Relaxed structures: P63/mmc LaSeF(10-12) on Fd-3m Ge(110)

1 cell of LaSeF(10-12) on 2 of Ge(110), with [1-210] along [1-10]; the film is strained by +3.2% and −4.9% in the plane and +1.4% along its normal. The learned potential PET-MAD placed the film on the substrate, for up to three pairs of terminations. DFT then relaxed up to 6 Å on each side of the interface, with the rest of the substrate held and the rest of the film rigid, and the same atoms of each slab alone.

The interface (14 F, 44 Ge, 4 H, 14 La and 14 Se atoms), relaxed in r2SCAN+rVV10:
90
Lattice="4.0008 0 0 0 11.316 0 0 0 56" pbc="T T F"
H 0.011 1.942 7.474
H 2.002 5.136 7.471
H 0.011 7.6 7.474
H 2.002 10.794 7.471
Ge 0.004 2.852 8.716
Ge 2.004 4.229 8.716
Ge 0.004 8.509 8.716
Ge 2.004 9.887 8.716
Ge 2.004 0.001 10.688
Ge 0.004 1.418 10.688
Ge 2.004 5.659 10.688
Ge 0.004 7.076 10.688
Ge 0.002 2.829 12.69
Ge 2.003 4.246 12.69
Ge 0.002 8.487 12.69
Ge 2.003 9.904 12.69
Ge 2 0 14.691
Ge 0 1.414 14.691
Ge 2 5.658 14.691
Ge 0 7.073 14.691
Ge 0 2.829 16.691
Ge 2 4.244 16.691
Ge 0 8.487 16.691
Ge 2 9.902 16.691
Ge 2 0 18.692
Ge 0 1.414 18.692
Ge 2 5.658 18.692
Ge 0 7.073 18.692
Ge 0 2.829 20.692
Ge 2 4.244 20.692
Ge 0 8.487 20.692
Ge 2 9.902 20.692
Ge 2 0 22.692
Ge 0 1.414 22.692
Ge 2 5.658 22.692
Ge 0 7.073 22.692
Ge 0 2.793 24.713
Ge 2.001 4.213 24.668
Ge 0 8.532 24.655
Ge 2.001 9.943 24.747
Ge 2.001 5.685 26.591
Ge 0 7.11 26.598
Ge 0 1.404 26.783
Ge 2.001 11.296 26.858
Ge 0 3.232 28.405
Ge 2.001 4.629 28.827
Ge 0 8.201 28.767
Ge 2.001 9.709 28.801
F 0 2.133 30.268
La 2.001 7.058 31.004
Se 2.001 10.698 31.11
Se 0 4.925 31.626
La 2.001 2.576 31.708
F 0.001 8.163 31.781
La 0.001 9.805 33.466
F 2.001 4.051 33.712
Se 0 1.673 33.916
Se 2.001 7.427 34.103
F 2.001 10.647 34.413
La 0.001 5.004 34.598
La 1.999 0.975 36.305
F 0.001 6.685 36.358
Se 2.002 4.261 36.807
Se 0.002 9.921 36.809
F 0 1.837 37.25
La 2.002 7.547 37.307
La 4 3.473 39.066
F 2.001 9.183 39.12
Se 2.002 1.103 39.57
Se 0.001 6.759 39.568
F 2.001 4.334 40.011
La 0.002 10.045 40.068
La 1.999 5.97 41.827
F 0.001 0.364 41.881
Se 0.002 3.6 42.331
Se 2.002 9.257 42.329
La 2.002 1.227 42.829
F 0 6.832 42.772
F 2.004 2.851 44.569
La 0.001 8.562 44.605
Se 0.002 0.424 45.098
Se 1.997 6.121 45.075
F 2.002 9.369 45.615
La 0.005 3.573 45.686
La 2.001 11.216 47.438
F 0.003 5.298 47.594
Se 2.005 2.921 47.749
La 2.002 6.382 47.929
Se 3.999 8.531 47.972
F 0.004 0.26 48.532

The strained slab of P63/mmc LaSeF(10-12) alone (14 F, 14 La and 14 Se atoms), relaxed in r2SCAN+rVV10:
42
Lattice="4.0008 0 0 0 11.316 0 0 0 32" pbc="T T F"
F 0.003 1.974 7.023
Se 0.003 5.009 7.632
La 2.004 7.189 7.628
Se 2.003 10.619 7.814
F 0.003 8.261 7.929
La 2.003 2.355 8.127
La 0.003 9.945 9.902
F 2.004 4.179 9.96
Se 0.003 1.799 10.458
Se 2.004 7.429 10.488
La 0.003 4.98 10.971
F 2.003 10.698 10.984
La 2.002 0.998 12.739
F 0.003 6.708 12.793
Se 2.004 4.285 13.241
Se 0.004 9.944 13.243
F 0.003 1.86 13.684
La 2.005 7.57 13.741
La 0.001 3.496 15.5
F 2.004 9.206 15.554
Se 2.005 1.126 16.005
Se 0.004 6.783 16.002
F 2.003 4.358 16.445
La 0.004 10.068 16.502
F 0.003 0.388 18.315
La 2.002 5.994 18.261
Se 0.004 3.623 18.766
Se 2.004 9.28 18.763
F 0.003 6.855 19.206
La 2.005 1.25 19.263
F 2.007 2.874 21.003
La 0.003 8.585 21.039
Se 0.004 0.448 21.532
Se 1.999 6.145 21.509
F 2.005 9.392 22.049
La 0.008 3.596 22.121
La 2.004 11.239 23.873
F 0.006 5.322 24.029
Se 2.008 2.944 24.183
La 2.005 6.405 24.363
Se 0.001 8.554 24.407
F 0.006 0.284 24.966
